Relaxed point defects in La5In2Bi2 (Cmce)

Each is one defect in a periodic cell, named by the atoms that it adds and removes. Nearby atoms may have rearranged, and its site needn't be the most stable one. Unless it was free, the lattice is the bulk crystal's, which may come from another functional.

One La vacancy (Bi12In12La29, net moment 1.5 μB), relaxed in r2SCAN:
53
Lattice="0 -8.6888 8.6939 8.294 4.3444 8.6939 0 0 26.0817" pbc="T T T"
In 0 -1.127 3.447
La 0 -4.344 4.347
La 2.314 -1.527 5.844
In 0 -3.28 7.64
La 0 -0.01 8.716
Bi 3.397 0.009 8.739
In 0 -5.299 9.807
La 6.138 1.598 10.11
La 2.293 -2.844 10.18
La 2.167 -7.25 11.494
In 0 -1.062 12
La 0 -4.379 13.036
Bi 3.385 -4.411 13.017
Bi 4.926 0 13.041
In 0 -7.633 14.121
La 2.296 -1.541 14.503
La 5.98 2.818 14.538
La 2.288 -5.871 15.915
La 6.138 -1.598 15.972
In 0 -3.283 16.331
Bi 3.397 -0.009 17.342
Bi 4.862 -4.344 17.388
In 0 -5.405 18.444
La 2.288 -2.817 18.86
La 6.001 1.5 18.874
La 6.128 -2.905 20.188
La 2.296 -7.148 20.273
In 0 -1.055 20.654
La 0 -4.309 21.74
Bi 4.909 -0.067 21.711
Bi 3.385 -4.278 21.759
In 0 -7.627 22.775
La 5.998 2.803 23.197
La 2.167 -1.439 23.282
La 2.293 -5.845 24.595
La 6.006 -1.527 24.609
In 0 -3.39 24.969
La 0 -8.679 26.06
Bi 4.897 -4.335 26.127
Bi 3.432 0 26.082
In 0 -5.409 27.135
La 2.156 -2.746 27.498
La 6.006 1.527 27.554
La 2.314 -7.162 28.932
La 5.998 -2.803 28.967
Bi 3.368 -4.344 30.429
Bi 4.909 0.067 30.453
In 0 -7.562 31.328
La 6.128 2.905 31.976
La 6.001 -1.5 33.289
La 2.156 -5.943 33.359
Bi 4.897 -4.354 34.73
La 5.98 -2.818 37.626

One In vacancy (Bi12In11La30, net moment 8.3 μB), relaxed in r2SCAN:
53
Lattice="0 -8.6888 8.6939 8.294 4.3444 8.6939 0 0 26.0817" pbc="T T T"
In 0 -1.02 3.346
La 0 -4.297 4.343
La 2.304 -1.565 5.797
In 0 -3.262 7.613
Bi 3.371 0.046 8.626
La 0 -8.687 8.737
In 0 -5.395 9.752
La 2.247 -2.795 10.145
La 6.028 1.498 10.162
La 2.232 -7.19 11.526
In 0 -1.051 11.933
Bi 3.349 -4.374 13.049
La 0 -4.253 13.024
Bi 4.904 -0.023 13.019
La 2.247 -1.493 14.505
La 5.99 2.779 14.491
La 6.044 -1.497 15.917
La 2.293 -5.731 15.999
In 0 -3.261 16.331
La 0 -8.654 17.299
Bi 4.924 -4.324 17.414
Bi 3.386 0.018 17.383
In 0 -5.387 18.447
La 6.047 1.549 18.839
La 2.252 -2.809 18.883
La 2.244 -7.188 20.232
La 6.062 -2.846 20.22
In 0 -1.06 20.7
La 0 -4.352 21.735
Bi 3.392 -4.356 21.711
Bi 4.945 -0.03 21.743
In 0 -7.625 22.779
La 2.276 -1.526 23.218
La 6.047 2.852 23.199
La 2.256 -5.844 24.607
La 6.001 -1.387 24.693
In 0 -3.279 25.022
Bi 4.923 -4.299 26.014
La 0 -8.68 26.069
Bi 3.37 0.02 26.108
In 0 -5.417 27.148
La 2.266 -2.847 27.549
La 6.042 1.536 27.577
La 6.05 -2.843 28.926
La 2.258 -7.206 28.972
Bi 3.39 -4.367 30.407
Bi 4.902 -0.011 30.405
In 0 -7.629 31.51
La 6.018 2.819 31.911
La 2.25 -5.842 33.305
La 6.038 -1.5 33.3
Bi 4.908 -4.327 34.771
La 6.036 -2.861 37.666

One Bi vacancy (Bi11In12La30, net moment 6.5 μB), relaxed in r2SCAN:
53
Lattice="0 -8.6888 8.6939 8.294 4.3444 8.6939 0 0 26.0817" pbc="T T T"
In 0 -1.045 3.276
La 2.249 -1.495 5.8
In 0.003 -3.273 7.626
Bi 3.384 0.002 8.673
La 2.261 -2.841 10.155
La 6.04 1.511 10.164
La 2.246 -7.151 11.542
In 0.014 -1.062 11.972
Bi 3.376 -4.344 13.043
Bi 4.926 0 13.041
La 2.269 -1.505 14.516
La 6.041 2.86 14.498
La 2.256 -5.841 15.908
La 6.04 -1.511 15.918
In 0.008 -3.275 16.325
La 0 -8.685 17.38
Bi 4.905 -4.344 17.388
La 8.273 -4.344 17.388
La 0 -0.004 17.396
Bi 3.384 -0.002 17.409
In 8.292 -1.056 18.445
In 0.008 -5.414 18.45
La 2.256 -2.847 18.868
La 6.033 1.531 18.86
La 2.269 -7.184 20.26
La 6.028 -2.812 20.257
Bi 3.376 -4.345 21.732
La 8.291 0.01 21.716
Bi 4.891 0.021 21.798
In 0.014 -7.626 22.803
In 8.29 -3.257 22.79
La 2.246 -1.537 23.233
La 6.049 2.861 23.207
La 2.261 -5.848 24.621
La 6.095 -1.483 24.597
Bi 4.896 -4.281 26.064
In 0.003 -5.415 27.149
La 2.22 -2.804 27.569
La 6.095 1.483 27.566
La 2.249 -7.193 28.976
La 6.049 -2.861 28.956
In 8.29 3.257 29.373
La 0.011 -4.344 30.429
Bi 3.382 -4.344 30.429
Bi 4.891 -0.021 30.365
La 8.291 -0.01 30.447
In 0 -7.643 31.5
La 6.028 2.812 31.906
La 2.22 -5.885 33.288
La 6.033 -1.531 33.303
In 8.292 1.056 33.718
Bi 4.896 -4.408 34.794
La 6.041 -2.86 37.666
